Relaxed point defects in NbTe2Br5Al (C2/m)

Each is one defect in a periodic cell, named by the atoms that it adds and removes. Nearby atoms may have rearranged, and its site needn't be the most stable one. Unless it was free, the lattice is the bulk crystal's, which may come from another functional.

One interstitial H atom (Al6Br30HNb6Te12, charge +1), relaxed in r2SCAN+rVV10:
55
Lattice="10.1479 6.1156 -0.5332 10.1479 -6.1156 -0.5332 -2.0506 0 -14.3364" pbc="T T T"
H 17.442 0.016 -15.007
Nb 8.028 -4.469 -14.842
Nb 8.03 4.501 -14.842
Nb 4.67 -1.534 -14.678
Nb 4.671 1.565 -14.677
Te 13.659 0.015 -14.126
Te 6.86 0.014 -13.745
Te 0.074 0.019 -13.48
Br 9.381 -2.591 -13.418
Br 9.381 2.623 -13.418
Br 6.004 -3.535 -13.235
Br 6.006 3.565 -13.235
Br 2.61 -2.569 -13.058
Br 2.613 2.601 -13.056
Te 18.319 0.017 -12.869
Te 11.433 0.016 -12.669
Te 4.634 0.015 -12.298
Br 10.207 -1.926 -9.471
Br 10.209 1.933 -9.463
Br 6.854 -4.182 -9.28
Br 13.525 0 -9.335
Br 6.848 4.202 -9.276
Br 3.435 -1.925 -9.085
Al 17.938 0.009 -9.13
Br 3.439 1.939 -9.082
Br 6.747 0.004 -8.963
Al 11.159 0.002 -8.826
Br 0.015 0.002 -8.562
Al 4.383 0.006 -8.444
Al 13.864 0.003 -6.939
Br 18.26 0.013 -6.738
Al 7.094 0.003 -6.568
Br 11.498 -0.001 -6.431
Br 14.814 -1.923 -6.286
Br 14.809 1.934 -6.295
Al 0.34 0.007 -6.171
Br 11.421 -4.176 -6.051
Br 4.73 0.003 -6.049
Br 11.413 4.189 -6.042
Br 8.042 -1.927 -5.925
Br 8.046 1.932 -5.927
Te 13.542 0.014 -3.095
Te 6.809 0.016 -2.726
Br 15.553 -2.599 -2.342
Te 0.062 0.015 -2.311
Te 17.946 0.015 -2.259
Br 15.552 2.629 -2.343
Br 12.162 -3.509 -2.156
Br 12.162 3.54 -2.156
Br 8.817 -2.573 -1.961
Br 8.82 2.601 -1.959
Te 11.33 0.014 -1.621
Te 4.562 0.017 -1.311
Nb 13.523 -1.535 -0.711
Nb 13.521 1.565 -0.713

One interstitial H atom (Al6Br30HNb6Te12, charge -1), loosely relaxed in r2SCAN+rVV10:
55
Lattice="10.1479 6.1156 -0.5332 10.1479 -6.1156 -0.5332 -2.0506 0 -14.3364" pbc="T T T"
Te 13.656 -0.004 -14.163
Te 6.902 -0.007 -13.8
Br 9.423 -2.597 -13.454
Te 0.137 -0.007 -13.453
Br 9.425 2.602 -13.454
Br 6.042 -3.515 -13.269
Br 6.04 3.52 -13.268
Br 2.657 -2.599 -13.099
Br 2.66 2.604 -13.097
Te 18.225 -0.002 -13.044
Te 11.421 -0.001 -12.723
Te 4.676 -0.003 -12.348
Br 13.48 -0.01 -9.571
Br 10.164 -1.903 -9.478
Br 10.175 1.905 -9.491
Br 6.876 -4.121 -9.407
Br 6.925 4.104 -9.4
Br 3.417 -1.926 -9.116
Br 3.427 1.934 -9.111
Br 6.73 -0.004 -9.003
Al 17.309 -0.003 -8.888
Al 11.186 0 -8.822
Br -0.191 0.032 -8.593
Al 4.362 0 -8.475
H 15.845 -0.024 -8.091
Al 14.373 -0.011 -7.27
Al 7.112 -0.004 -6.614
Br 11.751 0.007 -6.554
Br 18.277 0.014 -6.65
Al 0.294 0.014 -6.334
Br 14.732 -2.015 -6.242
Br 14.753 1.991 -6.246
Br 11.428 4.221 -6.157
Br 11.438 -4.209 -6.132
Br 4.745 -0.004 -6.084
Br 8.063 -1.931 -5.977
Br 8.068 1.919 -5.978
Te 13.555 0.001 -3.142
Te 6.807 -0.001 -2.764
Br 15.585 -2.602 -2.379
Te 0.038 -0.002 -2.404
Br 15.586 2.595 -2.379
Br 12.201 -3.523 -2.203
Br 12.2 3.515 -2.203
Br 8.818 -2.605 -2.017
Te 18.11 0.001 -2.012
Br 8.82 2.597 -2.017
Te 11.339 0.004 -1.679
Te 4.578 0.001 -1.317
Nb 13.523 -1.552 -0.76
Nb 13.526 1.55 -0.756
Nb 10.151 -4.568 -0.559
Nb 10.148 4.565 -0.563
Nb 6.762 -1.557 -0.391
Nb 6.766 1.554 -0.386

One interstitial H atom (Al6Br30HNb6Te12, atomic moments summing to 0.9 μB), loosely relaxed in r2SCAN+rVV10:
55
Lattice="10.1479 6.1156 -0.5332 10.1479 -6.1156 -0.5332 -2.0506 0 -14.3364" pbc="T T T"
Nb 11.467 -1.544 -15.027
Nb 11.466 1.54 -15.027
Nb 8.111 -4.491 -14.782
Nb 8.11 4.487 -14.782
Te 13.653 -0.002 -14.077
Te 6.83 -0.002 -13.775
Te 0.188 -0.002 -13.555
Br 9.395 -2.569 -13.369
Br 9.395 2.565 -13.37
Br 6.009 -3.436 -13.214
Br 6.01 3.433 -13.214
Br 2.615 -2.605 -13.056
Br 2.615 2.601 -13.055
Te 17.984 -0.002 -12.953
H 16.264 -0.003 -12.744
Te 11.42 -0.002 -12.639
Te 4.6 -0.002 -12.326
Br 10.206 -1.933 -9.44
Br 10.201 1.931 -9.44
Br 6.81 -4.175 -9.254
Br 13.52 0.004 -9.326
Br 6.802 4.178 -9.254
Al 17.927 0 -9.213
Br 3.433 -1.932 -9.061
Br 3.432 1.926 -9.06
Br 6.745 -0.001 -8.949
Al 11.156 0 -8.815
Br -0.007 -0.005 -8.645
Al 4.39 -0.003 -8.428
Al 13.871 0 -6.926
Br 18.275 -0.001 -6.801
Al 7.105 -0.003 -6.54
Br 11.507 0 -6.416
Br 14.819 -1.931 -6.293
Br 14.821 1.929 -6.289
Al 0.335 -0.003 -6.243
Br 11.433 -4.196 -6.119
Br 11.429 4.188 -6.117
Br 8.07 -1.942 -5.959
Br 4.744 -0.004 -6.03
Br 8.069 1.936 -5.956
Te 13.525 -0.002 -3.069
Te 6.856 -0.002 -2.729
Br 15.562 -2.573 -2.34
Te 0.041 -0.002 -2.272
Br 15.562 2.569 -2.339
Br 12.169 -3.462 -2.156
Br 12.169 3.458 -2.156
Br 8.818 -2.624 -1.952
Br 8.819 2.619 -1.952
Te 18.14 -0.002 -1.829
Te 11.313 -0.002 -1.596
Te 4.476 -0.002 -1.349
Nb 6.692 -1.539 -0.372
Nb 6.692 1.535 -0.372
